Relaxed structures: Ru(0001) on ZnTiO3(10−14) (ilmenite structure)

The metal film is strained to fit the substrate, and the learned potential PET-MAD placed it. DFT then relaxed the substrate's upper half and the film's two nearest planes, with the rest of the film rigid.

The strained film alone (48 Ru atoms), relaxed in r2SCAN+rVV10:
48
Lattice="-2.8452 4.1839 0 -12.3048 -8.3677 0 0 0 29.5855" pbc="T T F"
Ru -10.813 -6.911 17.687
Ru -12.261 -4.85 17.691
Ru -9.389 -4.426 17.671
Ru -6.714 -4.136 17.685
Ru -10.991 -2.454 17.695
Ru -8.149 -2.044 17.687
Ru -5.43 -1.727 17.696
Ru -2.642 -1.358 17.691
Ru -6.746 0.432 17.681
Ru -4.027 0.765 17.686
Ru -1.325 1.061 17.691
Ru -2.664 3.213 17.683
Ru -12.131 -7.807 19.733
Ru -13.564 -5.734 19.732
Ru -10.757 -5.351 19.735
Ru -8.029 -5.033 19.73
Ru -12.249 -3.308 19.737
Ru -9.457 -2.933 19.733
Ru -6.715 -2.603 19.732
Ru -3.937 -2.242 19.734
Ru -8.09 -0.48 19.736
Ru -5.342 -0.139 19.733
Ru -2.602 0.197 19.738
Ru -4.002 2.307 19.729
Ru -10.809 -6.916 21.871
Ru -12.232 -4.824 21.871
Ru -9.47 -4.475 21.871
Ru -6.708 -4.127 21.871
Ru -10.892 -2.383 21.871
Ru -8.13 -2.035 21.871
Ru -5.368 -1.686 21.871
Ru -2.606 -1.338 21.871
Ru -6.791 0.406 21.871
Ru -4.029 0.754 21.871
Ru -1.267 1.103 21.871
Ru -2.689 3.195 21.871
Ru -12.177 -7.846 23.998
Ru -13.599 -5.754 23.998
Ru -10.837 -5.405 23.998
Ru -8.075 -5.057 23.998
Ru -12.26 -3.313 23.998
Ru -9.498 -2.965 23.998
Ru -6.735 -2.616 23.998
Ru -3.973 -2.267 23.998
Ru -8.158 -0.524 23.998
Ru -5.396 -0.175 23.998
Ru -2.634 0.173 23.998
Ru -4.057 2.265 23.998

The substrate's slab alone (48 O, 16 Ti and 16 Zn atoms), relaxed in r2SCAN+rVV10:
80
Lattice="-2.8452 4.1839 0 -12.3048 -8.3677 0 0 0 29.5855" pbc="T T F"
O -12.955 -4.591 5.5
O -6.802 -0.407 5.5
O -10.509 -6.246 6.19
O -4.356 -2.062 6.19
O -9.512 -1.215 6.198
O -3.359 2.969 6.198
Ti -14.453 -4.013 6.454
Ti -8.301 0.171 6.454
Zn -11.468 -1.832 6.655
Zn -5.315 2.352 6.655
Ti -11.852 -5.19 6.8
Ti -5.7 -1.007 6.8
O -12.923 -6.884 7.012
Zn -8.736 -2.823 7.048
O -6.77 -2.7 7.012
Zn -2.583 1.361 7.048
O -10.775 -3.585 7.207
O -4.623 0.599 7.207
O -13.549 -4.4 7.992
O -7.396 -0.216 7.992
O -8.632 -4.707 8.17
O -2.479 -0.523 8.17
O -11.32 -5.554 8.869
O -5.168 -1.37 8.869
O -9.208 -2.211 8.982
O -3.055 1.973 8.982
Ti -10.333 -4.007 9.166
Ti -4.18 0.177 9.166
Zn -13.379 -6.072 9.307
Zn -7.227 -1.888 9.307
Zn -13.509 -3.128 9.562
Zn -7.356 1.056 9.562
Ti -10.485 -1.034 9.673
Ti -4.332 3.15 9.673
O -11.561 -2.799 9.889
O -5.409 1.385 9.889
O -6.612 -3.672 9.955
O -0.46 0.512 9.955
O -9.285 -4.438 10.688
O -3.132 -0.254 10.688
O -13.393 -4.826 10.913
O -7.241 -0.642 10.913
O -9.921 -1.447 11.619
O -3.769 2.737 11.619
O -11.132 -6.493 11.696
O -4.98 -2.309 11.696
Ti -12.204 -8.265 11.91
Ti -6.052 -4.082 11.91
Zn -9.183 -6.172 12.02
Zn -3.03 -1.988 12.02
Zn -9.31 -3.233 12.266
Zn -3.158 0.951 12.266
Ti -12.353 -5.287 12.426
Ti -6.2 -1.104 12.426
O -7.332 -2.9 12.594
O -1.18 1.284 12.594
O -11.364 -3.738 12.718
O -5.212 0.445 12.718
O -14.065 -4.59 13.418
O -7.912 -0.406 13.418
O -9.14 -4.896 13.589
O -2.987 -0.712 13.589
O -11.916 -5.71 14.378
O -5.763 -1.526 14.378
Zn -7.805 -2.289 14.531
Zn -1.652 1.895 14.531
O -9.769 -2.41 14.579
O -3.616 1.774 14.579
Ti -10.838 -4.102 14.785
Ti -4.685 0.082 14.785
Zn -11.226 -7.464 14.933
Zn -5.073 -3.28 14.933
Ti -8.237 -5.281 15.129
Ti -2.085 -1.097 15.129
O -7.028 -3.894 15.386
O -12.184 -3.05 15.395
O -0.875 0.29 15.386
O -6.032 1.133 15.395
O -9.736 -4.705 16.084
O -3.583 -0.521 16.084

The strained film alone (48 Ru atoms), relaxed in r2SCAN+rVV10:
48
Lattice="-2.8452 4.1839 0 -12.3048 -8.3677 0 0 0 29.5855" pbc="T T F"
Ru -10.663 -6.599 18.328
Ru -12.085 -4.507 18.328
Ru -9.323 -4.159 18.328
Ru -6.561 -3.81 18.328
Ru -10.746 -2.067 18.328
Ru -7.984 -1.718 18.328
Ru -5.222 -1.369 18.328
Ru -2.459 -1.021 18.328
Ru -6.644 0.723 18.328
Ru -3.882 1.071 18.328
Ru -1.12 1.42 18.328
Ru -2.543 3.512 18.328
Ru -11.967 -7.486 20.374
Ru -13.389 -5.394 20.374
Ru -10.627 -5.046 20.374
Ru -7.865 -4.697 20.374
Ru -12.05 -2.954 20.374
Ru -9.288 -2.605 20.374
Ru -6.526 -2.256 20.374
Ru -3.764 -1.908 20.374
Ru -7.948 -0.164 20.374
Ru -5.186 0.184 20.374
Ru -2.424 0.533 20.374
Ru -3.847 2.625 20.374
Ru -10.647 -6.588 22.512
Ru -12.069 -4.496 22.512
Ru -9.307 -4.147 22.512
Ru -6.545 -3.799 22.512
Ru -10.73 -2.055 22.512
Ru -7.968 -1.707 22.512
Ru -5.206 -1.358 22.512
Ru -2.444 -1.009 22.512
Ru -6.628 0.734 22.512
Ru -3.866 1.083 22.512
Ru -1.104 1.431 22.512
Ru -2.527 3.523 22.512
Ru -12.014 -7.518 24.64
Ru -13.437 -5.426 24.64
Ru -10.675 -5.077 24.64
Ru -7.913 -4.728 24.64
Ru -12.097 -2.985 24.64
Ru -9.335 -2.636 24.64
Ru -6.573 -2.288 24.64
Ru -3.811 -1.939 24.64
Ru -7.996 -0.196 24.64
Ru -5.234 0.153 24.64
Ru -2.471 0.501 24.64
Ru -3.894 2.593 24.64
